Relaxed structures from a DFT study of gaseous RuOF; name: fluorooxoruthenium

They can include metastable forms and fragments. An ion may have rearranged or come apart. Learned potentials proposed many of the starting structures.

The neutral form of RuOF (1 F, 1 O and 1 Ru atoms, doublet), relaxed in ωB97X-D3(BJ):
3
pbc="F F F"
Ru -0.171 0.066 -0.129
O -0.897 -1.356 -0.331
F 1.068 1.29 0.46

The cation of RuOF (1 F, 1 O and 1 Ru atoms, charge +1, singlet), relaxed in ωB97X-D3(BJ):
3
pbc="F F F"
Ru 0.108 0.015 0.206
O 0.846 -1.356 0.102
F -0.954 1.341 -0.308

The anion of RuOF (1 F, 1 O and 1 Ru atoms, charge -1, quintet), relaxed in ωB97X-D3(BJ):
3
pbc="F F F"
Ru -0.052 -0.074 -0.02
O -1.032 -1.486 -0.395
F 1.084 1.561 0.415
